Relaxed structures from a DFT study of an O vacancy near the interface of amorphous Al2O3 on amorphous InGa3Zn2O8

They can include metastable forms and reference structures, such as a clean host or a free molecule. Learned potentials proposed many of the starting structures, and made any amorphous part.

A periodic cell (Al52Ga30In10O157Zn20, charge +2), relaxed in r2SCAN:
269
Lattice="11 0 0 0 11 0 0 0 25.3497" pbc="T T T"
Ga 8.428 3.955 0.281
O 0.32 9.914 0.335
In 2.485 3.874 0.437
O 7.81 9.332 0.372
Zn 7.537 0.297 0.716
Zn 3.587 0.574 0.723
Ga 3.494 7.342 0.732
Ga 9.594 9.091 0.936
Ga 5.438 4.886 1.005
O 3.703 5.516 1.124
O 5.766 3.05 1.226
O 9.064 5.478 1.192
In 0.074 6.213 1.197
O 1.659 7.711 1.154
O 5.303 7.774 1.312
O 8.988 2.826 1.63
O 3.027 2.26 1.657
Zn 10.932 2.914 1.704
O 0.397 1.043 1.779
O 3.358 9.945 1.81
Zn 1.479 9.606 1.942
O 9.052 10.578 2.139
O 6.278 0.311 2.225
O 0.886 4.497 2.283
O 9.996 7.809 2.304
Ga 6.051 2.043 2.693
O 6.002 5.463 2.697
Zn 8.503 6.347 2.852
Ga 5.783 7.295 3.132
Ga 10.345 0.417 3.168
O 7.468 7.921 3.215
Ga 2.848 2.104 3.448
Zn 8.751 3.592 3.351
In 7.417 9.966 3.427
Ga 3.941 10.074 3.511
O 0.438 9.871 3.617
O 4.663 2.62 3.872
O 1.018 6.77 3.928
O 7.291 2.426 3.982
Zn 4.798 4.705 4.002
Ga 10.76 8.11 3.956
Ga 1.306 4.859 4.061
O 2.942 0.455 4.188
O 10.003 1.886 4.287
O 5.523 9.66 4.28
O 8.774 5.164 4.373
O 1.745 2.997 4.543
O 3.097 5.246 4.82
O 5.106 7.151 4.879
O 3.057 8.912 4.866
O 8.701 10.668 4.947
Zn 1.694 10.35 5.118
Ga 8.313 1.484 5.251
Zn 2.431 7.116 5.252
Ga 5.493 2.465 5.583
O 5.921 4.27 5.638
O 10.012 7.996 5.591
O 0.522 4.728 5.804
Zn 10.677 2.966 5.871
Ga 4.764 8.801 5.853
O 6.636 1.125 6.118
In 7.825 4.942 6.283
Zn 4.833 5.936 6.378
O 8.761 2.815 6.54
In 2.444 3.873 6.537
Zn 10.693 6.341 6.53
O 4.033 2.437 6.73
In 9.094 9.516 6.703
O 0.632 10.292 6.668
O 4.539 10.411 6.857
O 1.517 7.124 7.067
O 7.031 9.12 7.086
O 0.94 2.505 7.433
Ga 6.29 10.782 7.398
O 9.24 5.692 7.525
O 6.334 6.034 7.596
O 4.278 7.977 7.601
Zn 1.458 0.649 7.715
O 3.669 5.122 7.734
Ga 0.912 8.728 7.697
O 8.816 0.15 8.12
O 10.185 8.64 8.349
Ga 4.404 1.897 8.441
In 8.016 2.178 8.51
Ga 3.858 9.747 8.516
O 6.091 1.155 8.692
Zn 2.949 6.718 8.737
In 6.211 7.81 8.745
O 3.12 0.653 8.792
Ga 5.414 4.824 8.887
O 2.104 9.324 8.907
O 7.106 4.002 8.976
Ga 0.363 2.74 9.225
Zn 8.777 5.096 9.291
O 9.634 3.19 9.546
O 5.49 9.71 9.476
O 0.269 0.844 9.644
O 4.476 3.281 9.633
O 1.612 3.957 9.809
Ga 9.577 10.969 9.838
O 4.85 6.316 9.921
O 7.807 7.338 9.947
Ga 9.548 7.877 9.885
Zn 1.934 10.987 10.311
O 10.05 6.201 10.406
Zn 6.244 0.231 10.55
O 2.062 6.912 10.547
O 8.175 1.019 10.559
Ga 3.075 3.333 10.821
O 9.847 9.46 10.922
In 0.745 5.37 11.205
O 3.01 9.788 11.305
O 2.431 1.718 11.449
In 9.147 2.599 11.695
Zn 7.892 6.326 11.727
Ga 4.478 6.347 11.753
Ga 2.202 8.268 11.842
O 5.291 1.011 12.041
O 3.552 4.666 12.017
O 0.006 3.509 12.06
O 8.185 4.457 12.112
O 6.11 6.91 12.375
Zn 3.65 0.15 12.529
Ga 1.049 1.535 12.737
O 10.273 1.02 12.758
Ga 9.88 9.117 12.803
O 3.494 7.447 12.93
O 8.518 7.863 12.924
O 0.639 8.316 12.951
O 0.673 5.632 13.289
Ga 6.174 1.855 13.386
O 1.937 0.042 13.471
Ga 6.757 8.248 13.519
O 8.023 2.096 13.603
O 5.983 3.669 13.647
Zn 4.1 4.119 13.759
Al 7.818 4.097 13.811
O 6.573 10.042 13.759
Al 0.164 4.049 13.857
O 1.377 2.754 14.017
Al 0.716 7.064 14.252
O 9.722 10.023 14.399
Ga 9.441 0.934 14.554
O 9.525 4.013 14.571
O 7.501 5.614 14.772
Al 3.749 7.5 14.776
O 4.207 5.704 14.99
O 5.52 1.364 15.103
O 5.772 7.619 15.062
O 3.37 9.301 15.064
Al 1.999 10.47 15.112
O 2.104 6.822 15.256
O 10.343 7.284 15.303
Al 6.485 10.848 15.298
O 3.307 3.429 15.502
Al 5.881 5.79 15.605
Al 8.786 6.491 15.715
Al 1.507 2.497 15.798
O 0.826 4.288 15.814
Al 2.533 5.133 15.833
O 8.084 0.361 15.903
O 10.555 1.897 15.861
Al 9.961 8.999 15.897
O 2.325 0.934 16.039
O 0.684 9.659 16.041
O 8.284 8.221 16.065
Al 4.817 2.701 16.157
Al 9.856 3.568 16.364
O 5.854 4.129 16.465
O 5.75 9.819 16.502
Al 6.602 8.223 16.703
Al 4.08 9.364 16.702
O 9.046 5.187 16.926
O 8.159 2.876 16.952
O 4.109 7.653 17.005
O 6.731 6.381 17.16
Al 7.369 4.423 17.36
Al 8.059 1.213 17.461
O 2.625 5.298 17.581
O 4.384 1.962 17.662
O 2.959 10.189 17.671
O 1.622 2.573 17.755
Al 1.185 9.626 17.776
Al 2.757 1.026 17.906
Al 2.935 6.966 18.122
O 10.403 3.477 18.197
O 1.476 7.952 18.235
O 10.273 9.129 18.156
O 6.621 0.657 18.332
Al 1.307 4.323 18.388
O 6.916 8.563 18.429
O 9.426 0.807 18.516
Al 0 1.805 18.541
O 0.987 0.223 18.593
O 0.236 5.714 18.705
Al 7.338 6.857 18.889
Al 9.545 5.056 18.957
O 9.08 6.868 19.04
Al 10.83 7.451 18.957
O 7.576 4.789 19.09
Al 5.206 1.614 19.221
Al 6.463 10.105 19.321
Al 9.498 10.227 19.384
O 3.478 0.97 19.676
O 3.577 6.763 19.739
O 4.857 9.372 19.725
O 2.064 4.202 20.088
O 6.094 6.497 20.114
O 5.982 2.987 20.196
O 0.57 1.921 20.251
O 7.984 9.977 20.272
Al 1.059 0.166 20.486
O 5.803 0.515 20.623
Al 6.253 4.767 20.575
Al 4.968 7.819 20.621
O 2.2 9.758 20.626
O 9.786 4.746 20.708
O 0.2 7.569 20.692
Al 3.87 10.52 20.669
Al 3.014 5.524 20.847
O 10.487 10.377 20.803
Al 1.41 3.031 21.27
Al 6.639 1.856 21.494
Al 0.048 5.883 21.513
Al 1.769 8.162 21.537
O 4.469 4.759 21.576
O 1.804 6.261 21.886
O 3.653 8.061 21.87
O 6.201 8.496 21.88
O 8.299 2.398 22.018
Al 7.611 9.519 21.954
Al 8.92 4.27 22.205
O 7.212 4.964 22.159
O 1.085 0.44 22.29
O 2.784 2.473 22.332
O 0.461 3.978 22.378
O 3.998 10.904 22.496
Al 10.673 10.21 22.601
Al 4.22 3.429 22.724
O 9.818 6.061 22.804
O 9.132 9.063 22.768
O 7.18 0.109 22.856
O 5.678 2.43 22.886
O 0.867 8.875 23.022
Al 2.565 0.814 23.066
Al 4.407 8.111 23.418
Al 8.518 1.36 23.474
Al 5.466 10.888 23.541
Al 6.669 5.845 23.621
Al 9.31 7.499 23.622
O 10.021 0.482 23.913
O 9.326 3.793 23.989
Al 0.102 3.979 24.057
O 5.226 6.703 24.102
O 7.69 7.142 24.275
O 5.45 9.294 24.282
O 4.182 3.592 24.495
O 2.969 8.158 24.502
O 2.165 0.534 24.73
Al 1.156 8.473 24.744
Al 5.783 2.539 24.783
O 5.117 0.886 24.936
O 7.571 1.881 24.886
O 6.723 4.593 24.947
O 1.023 5.183 24.951
O 10.402 7.739 25.004
O 0.589 2.621 25.092
Al 6.503 8.211 25.214
Al 0.46 0.767 25.269

A periodic cell (Al52Ga30In10O157Zn20), relaxed in r2SCAN:
269
Lattice="11 0 0 0 11 0 0 0 25.3497" pbc="T T T"
Ga 8.337 3.843 0.216
O 7.871 9.386 0.15
O 0.264 9.881 0.307
In 2.501 3.878 0.367
Zn 7.46 0.299 0.748
Zn 3.597 0.625 0.732
O 5.981 7.03 0.726
Ga 5.538 5.131 0.899
Ga 9.542 9.094 0.935
O 3.677 5.452 1.047
O 5.775 3.157 1.174
O 8.805 5.421 1.195
In 10.813 6.157 1.233
Ga 3.241 7.312 1.198
O 1.388 7.701 1.287
O 8.995 2.8 1.609
O 0.311 0.985 1.735
O 2.951 2.291 1.665
Zn 10.947 2.882 1.698
Zn 1.403 9.706 1.948
O 3.278 10.064 1.881
O 8.888 10.539 2.141
O 6.194 0.391 2.248
O 9.733 7.78 2.334
O 0.659 4.531 2.377
Ga 5.315 7.406 2.584
Ga 5.976 2.156 2.662
O 5.91 5.536 2.744
Zn 8.027 6.43 2.778
Ga 10.197 0.409 3.107
O 6.966 8.029 3.112
Zn 8.67 3.756 3.217
Ga 2.773 2.182 3.465
In 7.19 9.999 3.53
O 0.271 9.862 3.577
Ga 3.798 10.135 3.623
O 7.242 2.551 3.942
O 4.593 2.683 3.876
Ga 10.63 8.082 3.934
Zn 4.72 4.856 4.014
O 0.947 6.808 4.024
Ga 1.181 4.897 4.113
O 2.756 0.543 4.206
O 9.96 1.855 4.258
O 8.67 5.298 4.289
O 5.351 9.952 4.541
O 1.606 3.005 4.567
O 2.991 5.184 4.795
O 2.843 9.088 4.977
O 8.553 10.72 4.964
O 4.689 7.272 5.14
Zn 1.442 10.473 5.077
Ga 8.264 1.579 5.183
Zn 2.542 7.151 5.158
Ga 5.444 2.577 5.561
O 9.919 8.049 5.6
O 5.89 4.372 5.661
Zn 10.725 2.899 5.817
O 0.457 4.739 5.884
Ga 4.525 8.917 5.986
O 6.603 1.262 6.124
In 7.834 5.014 6.218
O 8.765 2.882 6.495
Zn 4.849 5.985 6.477
Zn 10.69 6.416 6.531
In 2.413 3.918 6.553
In 9.098 9.626 6.722
O 0.467 10.369 6.68
O 4.021 2.498 6.756
O 4.454 10.488 7.048
O 1.509 7.185 7.088
O 7.048 9.244 7.23
Ga 6.237 10.878 7.316
O 0.957 2.462 7.444
O 9.199 5.779 7.508
O 6.336 6.105 7.69
Ga 0.874 8.784 7.665
Zn 1.532 0.595 7.755
O 3.647 5.147 7.786
O 4.179 8.107 7.878
O 8.899 0.26 8.15
O 10.157 8.678 8.367
Ga 4.437 1.961 8.462
In 8.03 2.226 8.46
O 6.114 1.181 8.697
Zn 2.914 6.753 8.726
In 6.176 7.906 8.82
O 1.97 9.617 8.833
Ga 3.835 9.833 8.759
O 3.136 0.794 8.94
Ga 5.437 4.877 8.941
O 7.113 4.02 9.017
Ga 0.359 2.762 9.199
Zn 8.768 5.127 9.248
O 9.638 3.244 9.535
O 4.511 3.331 9.68
O 5.454 9.734 9.713
O 0.229 0.939 9.787
O 1.604 3.978 9.826
Ga 9.576 0.014 9.876
Ga 9.527 7.918 9.891
O 4.869 6.33 9.997
O 7.782 7.423 10.016
Zn 1.869 0.085 10.375
O 10.009 6.228 10.421
O 1.993 6.976 10.523
Zn 6.292 0.273 10.57
O 8.179 1.054 10.608
Ga 3.08 3.37 10.824
O 9.851 9.493 10.957
In 0.719 5.4 11.194
O 2.979 9.814 11.255
O 2.463 1.773 11.525
In 9.16 2.629 11.686
Zn 7.918 6.34 11.726
Ga 4.516 6.351 11.8
Ga 2.199 8.289 11.838
O 3.538 4.696 12.048
O 5.312 1.041 12.068
O 0.004 3.542 12.078
O 8.197 4.473 12.141
Zn 3.666 0.175 12.485
O 6.142 6.885 12.45
O 10.288 1.05 12.8
Ga 1.063 1.554 12.772
Ga 9.892 9.136 12.829
O 3.509 7.483 12.924
O 8.553 7.859 12.969
O 0.659 8.344 12.976
O 0.679 5.662 13.294
Ga 6.196 1.869 13.41
O 1.968 0.047 13.47
O 8.04 2.123 13.633
Ga 6.794 8.247 13.552
O 5.992 3.681 13.677
Zn 4.104 4.115 13.766
Al 7.834 4.103 13.831
O 6.606 10.041 13.778
Al 0.174 4.077 13.854
O 1.386 2.789 14.038
Al 0.736 7.087 14.268
O 9.741 10.029 14.435
Ga 9.46 0.944 14.575
O 9.551 4.039 14.594
O 7.518 5.613 14.801
Al 3.775 7.513 14.77
O 4.226 5.715 14.99
O 5.545 1.364 15.124
O 5.791 7.623 15.089
O 3.417 9.306 15.074
Al 2.046 10.476 15.113
O 2.132 6.838 15.258
O 10.373 7.289 15.333
Al 6.509 10.846 15.315
O 3.331 3.44 15.517
Al 5.895 5.801 15.622
Al 8.813 6.494 15.724
Al 1.53 2.516 15.81
O 8.102 0.372 15.915
O 10.58 1.913 15.871
O 0.867 4.31 15.86
Al 2.568 5.156 15.853
Al 9.991 9.002 15.944
O 2.347 0.95 16.029
O 0.731 9.655 16.025
O 8.305 8.216 16.082
Al 4.839 2.704 16.165
Al 9.866 3.569 16.377
O 5.862 4.136 16.48
O 5.788 9.808 16.518
Al 6.635 8.216 16.742
Al 4.122 9.353 16.72
O 9.06 5.191 16.937
O 8.166 2.878 16.956
O 4.137 7.649 17.036
O 6.747 6.377 17.182
Al 7.385 4.434 17.357
Al 8.061 1.214 17.477
O 2.669 5.314 17.603
O 2.981 10.195 17.642
O 4.405 1.948 17.659
O 1.65 2.573 17.759
Al 1.227 9.623 17.756
Al 2.783 1.023 17.903
O 10.285 9.121 18.096
O 10.428 3.474 18.188
Al 2.966 6.983 18.165
O 1.499 7.961 18.236
O 6.636 0.615 18.334
Al 1.297 4.341 18.34
O 9.467 0.822 18.481
Al 0.032 1.805 18.528
O 6.952 8.546 18.466
O 1.01 0.213 18.571
O 0.224 5.734 18.596
Al 7.345 6.843 18.94
Al 9.566 5.061 18.953
Al 10.857 7.441 18.963
O 7.606 4.782 19.082
O 9.095 6.87 19.099
Al 5.236 1.554 19.205
Al 9.56 10.251 19.341
Al 6.476 10.058 19.389
O 3.495 0.936 19.665
O 4.827 9.335 19.681
O 3.55 6.8 19.802
O 6.066 2.9 20.127
O 1.986 4.237 20.07
O 6.058 6.442 20.104
O 0.582 1.886 20.243
O 8.065 10.085 20.229
Al 1.108 0.139 20.472
Al 6.251 4.691 20.511
O 5.802 0.451 20.622
O 2.225 9.728 20.61
O 9.886 4.673 20.673
O 0.302 7.481 20.685
Al 5.002 7.826 20.687
Al 3.897 10.483 20.683
Al 3.043 5.482 20.832
O 10.559 10.313 20.761
Al 1.414 3.011 21.246
O 4.474 4.588 21.392
Al 6.665 1.797 21.478
Al 0.158 5.795 21.53
Al 1.838 8.131 21.555
O 6.353 8.581 21.639
O 1.902 6.219 21.948
Al 7.72 9.557 21.89
O 8.345 2.3 21.977
O 7.286 4.847 22.01
O 3.685 8.149 21.955
Al 8.964 4.167 22.135
O 2.79 2.413 22.243
O 1.119 0.388 22.278
O 0.52 3.952 22.399
O 4.018 10.902 22.5
Al 4.228 3.361 22.649
Al 10.738 10.167 22.585
O 9.22 9.046 22.694
O 5.71 2.416 22.838
O 9.917 5.998 22.775
O 7.193 0.056 22.87
Al 2.587 0.797 23.067
O 0.911 8.809 23.061
Al 6.66 5.723 23.429
Al 8.525 1.311 23.475
O 5.084 6.349 23.505
Al 9.365 7.455 23.502
Al 5.465 10.733 23.549
Al 4.233 7.838 23.582
O 10.048 0.459 23.873
O 9.318 3.738 23.936
O 7.692 7.082 23.927
Al 0.075 3.967 24.067
O 5.428 9.077 24.199
O 4.099 3.436 24.406
O 2.167 0.516 24.728
Al 5.764 2.553 24.747
O 2.906 7.962 24.748
O 6.689 4.483 24.757
Al 1.093 8.366 24.818
O 5.174 0.811 24.924
O 7.581 1.875 24.876
O 0.912 5.168 25.03
O 10.31 7.688 24.994
Al 6.734 8.152 24.982
O 0.586 2.595 25.071
Al 0.442 0.743 25.232

A periodic cell (Al52Ga30In10O157Zn20, charge +1, net moment 1 μB), relaxed in r2SCAN:
269
Lattice="11 0 0 0 11 0 0 0 25.3497" pbc="T T T"
Ga 8.367 3.894 0.164
Ga 2.662 6.479 0.197
O 7.789 9.365 0.161
O 0.375 9.96 0.359
In 2.538 3.491 0.475
Zn 7.269 0.267 0.648
Zn 3.698 0.371 0.722
O 6.204 6.993 0.825
Ga 9.581 9.247 0.801
O 8.945 5.59 0.852
Ga 5.577 5.205 1.033
O 3.686 5.303 1.104
O 1.419 7.588 1.06
O 5.688 3.184 1.199
In 10.877 6.159 1.299
O 0.153 1.159 1.719
O 3.049 1.977 1.746
Zn 7.955 6.978 1.729
O 8.664 3.179 1.837
O 3.385 9.82 1.869
Zn 1.532 9.377 1.962
O 9.818 7.876 2.144
O 8.9 10.565 2.084
O 6.136 0.363 2.252
Zn 10.507 2.889 2.292
O 0.668 4.441 2.333
Ga 5.912 2.131 2.652
O 6.071 5.295 2.918
Ga 10.25 0.301 3.126
Zn 7.936 4.196 3.303
O 7.454 7.989 3.293
Ga 2.772 1.996 3.537
O 0.342 9.765 3.536
In 7.252 10.014 3.471
Ga 3.921 9.989 3.585
O 4.54 2.637 3.901
O 0.792 6.769 3.853
Ga 10.456 8.057 3.882
O 7.124 2.531 4.007
Zn 4.588 4.714 4.015
Ga 1.181 4.861 4.068
O 2.834 0.343 4.242
O 10.006 1.861 4.18
Ga 6.713 6.642 4.216
O 5.462 9.799 4.503
O 1.678 2.993 4.562
O 8.13 5.531 4.686
O 2.946 5.313 4.818
O 3.036 8.809 4.908
O 8.65 10.727 4.902
Ga 8.271 1.573 5.133
Zn 1.565 10.195 5.079
Zn 2.196 7.122 5.24
O 5.282 7.132 5.226
Ga 5.414 2.49 5.589
O 9.87 8.013 5.583
O 5.755 4.295 5.75
Zn 10.655 2.89 5.834
O 0.366 4.726 5.777
Ga 4.691 8.778 5.972
O 6.603 1.173 6.104
O 8.748 2.795 6.512
Zn 4.696 5.893 6.547
Zn 10.543 6.355 6.541
In 2.345 3.876 6.568
In 7.67 4.818 6.665
In 9.043 9.579 6.709
O 0.569 10.288 6.671
O 3.943 2.412 6.754
O 4.433 10.393 6.965
O 1.386 7.128 7.067
O 6.982 9.166 7.171
Ga 6.199 10.821 7.311
O 0.883 2.473 7.441
Zn 1.514 0.63 7.662
O 9.21 5.696 7.676
Ga 0.838 8.736 7.729
O 3.513 5.1 7.832
O 6.223 6.051 7.768
O 4.177 7.989 7.759
O 8.873 0.16 8.158
O 10.109 8.635 8.365
Ga 4.38 1.898 8.461
In 8.015 2.092 8.503
O 6.055 1.11 8.696
Ga 3.799 9.75 8.657
O 7.106 3.956 8.827
Zn 2.878 6.729 8.792
O 3.075 0.689 8.864
In 6.149 7.853 8.856
O 1.999 9.386 8.937
Ga 5.388 4.816 9.005
Ga 0.341 2.707 9.24
Zn 8.839 5.024 9.422
O 9.603 3.155 9.58
O 4.491 3.266 9.691
O 5.389 9.674 9.658
O 0.221 0.865 9.751
O 1.579 3.94 9.837
Ga 9.505 7.874 9.906
Ga 9.564 10.946 9.892
O 4.816 6.291 10.023
O 7.759 7.398 10.042
Zn 1.857 10.993 10.343
O 9.995 6.221 10.532
Zn 6.229 0.203 10.575
O 8.143 0.991 10.597
O 1.995 6.941 10.568
Ga 3.052 3.337 10.843
O 9.845 9.443 10.973
In 0.732 5.373 11.229
O 2.972 9.802 11.31
O 2.429 1.73 11.493
In 9.133 2.57 11.719
Ga 4.474 6.347 11.835
Zn 7.9 6.34 11.77
Ga 2.18 8.283 11.865
O 5.283 1.027 12.061
O 10.973 3.523 12.087
O 8.148 4.441 12.104
O 3.51 4.673 12.052
O 6.111 6.897 12.447
Zn 3.635 0.172 12.511
O 10.267 1.025 12.803
Ga 1.041 1.541 12.761
Ga 9.878 9.113 12.849
O 3.48 7.473 12.96
O 8.527 7.847 13.006
O 0.64 8.332 12.994
O 0.689 5.644 13.318
Ga 6.169 1.861 13.399
O 1.932 0.049 13.483
O 8.016 2.113 13.631
Ga 6.764 8.259 13.551
O 5.97 3.675 13.67
Zn 4.085 4.108 13.771
Al 7.808 4.098 13.817
O 6.587 10.054 13.776
Al 0.16 4.064 13.862
O 1.376 2.776 14.028
Al 0.728 7.079 14.28
O 9.726 10.025 14.446
Ga 9.45 0.936 14.585
O 9.525 4.043 14.579
O 7.499 5.613 14.79
Al 3.757 7.527 14.805
O 4.209 5.72 14.988
O 5.525 1.372 15.123
O 5.781 7.632 15.092
O 3.404 9.331 15.077
Al 2.025 10.487 15.12
O 2.115 6.85 15.285
O 10.364 7.295 15.338
Al 6.494 10.86 15.312
O 3.312 3.445 15.515
Al 5.878 5.805 15.613
Al 8.799 6.506 15.699
Al 1.517 2.521 15.802
O 0.841 4.313 15.838
Al 2.548 5.157 15.835
O 8.087 0.386 15.914
O 10.565 1.924 15.876
O 2.337 0.961 16.036
Al 9.983 9.006 15.95
O 0.718 9.668 16.039
O 8.294 8.221 16.087
Al 4.826 2.717 16.161
Al 9.855 3.596 16.364
O 5.849 4.148 16.477
O 5.78 9.827 16.524
Al 6.619 8.226 16.727
Al 4.109 9.388 16.719
O 8.158 2.909 16.942
O 9.052 5.218 16.927
O 4.114 7.674 17
O 6.725 6.386 17.183
Al 7.375 4.46 17.349
Al 8.052 1.251 17.459
O 2.651 5.325 17.581
O 4.391 1.98 17.664
O 1.637 2.601 17.748
O 2.973 10.22 17.659
Al 1.22 9.652 17.766
Al 2.772 1.052 17.899
Al 2.949 6.994 18.123
O 10.275 9.146 18.101
O 10.414 3.508 18.181
O 1.493 7.985 18.245
O 6.621 0.674 18.322
Al 1.303 4.359 18.343
O 9.45 0.857 18.47
Al 0.017 1.841 18.504
O 6.931 8.562 18.455
O 0.995 0.253 18.565
O 0.235 5.751 18.638
Al 7.351 6.864 18.916
Al 10.842 7.469 18.948
Al 9.565 5.077 18.951
O 7.601 4.803 19.082
O 9.094 6.886 19.078
Al 5.22 1.607 19.213
Al 6.468 10.114 19.323
Al 9.545 10.287 19.323
O 4.827 9.404 19.632
O 3.484 0.983 19.671
O 3.61 6.801 19.731
O 2.042 4.264 20.052
O 6.106 6.497 20.135
O 0.574 1.96 20.221
O 6.044 2.954 20.154
O 8.038 10.099 20.194
Al 1.091 0.218 20.457
Al 6.277 4.739 20.522
O 5.809 0.501 20.624
Al 5.008 7.88 20.594
O 2.198 9.799 20.588
O 9.873 4.713 20.689
O 0.251 7.551 20.675
O 10.529 10.414 20.745
Al 3.882 10.52 20.664
Al 3.065 5.535 20.809
Al 1.438 3.061 21.225
Al 6.675 1.845 21.483
O 4.492 4.678 21.465
Al 0.154 5.852 21.502
Al 1.796 8.208 21.5
O 6.27 8.662 21.69
O 3.68 8.207 21.827
O 1.904 6.312 21.881
Al 7.679 9.611 21.855
O 8.352 2.355 22.008
O 7.284 4.88 22.05
O 2.805 2.445 22.218
Al 8.98 4.213 22.163
O 1.091 0.489 22.268
O 0.601 4.065 22.376
Al 10.694 10.273 22.55
O 4 10.938 22.494
Al 4.233 3.376 22.646
O 9.181 9.116 22.643
O 9.949 6.048 22.795
O 7.204 0.107 22.872
O 5.719 2.436 22.858
O 0.873 8.944 22.971
Al 2.57 0.847 23.057
Al 9.324 7.522 23.44
Al 4.241 7.952 23.433
Al 8.542 1.36 23.498
Al 6.622 5.747 23.457
Al 5.473 10.788 23.498
O 5.07 6.462 23.675
O 10.05 0.488 23.918
O 7.649 7.142 23.854
O 9.437 3.773 23.95
Al 0.213 4.063 24.055
O 5.337 9.149 24.219
O 4.088 3.411 24.406
O 2.758 7.889 24.402
O 2.228 0.553 24.742
Al 1.005 8.511 24.693
Al 5.773 2.613 24.768
O 6.675 4.507 24.785
O 5.278 0.804 24.948
O 7.627 1.952 24.912
O 10.283 7.858 24.886
Al 6.627 8.15 24.922
O 0.732 2.663 24.987
O 1.224 5.241 25.029
Al 0.493 0.848 25.292
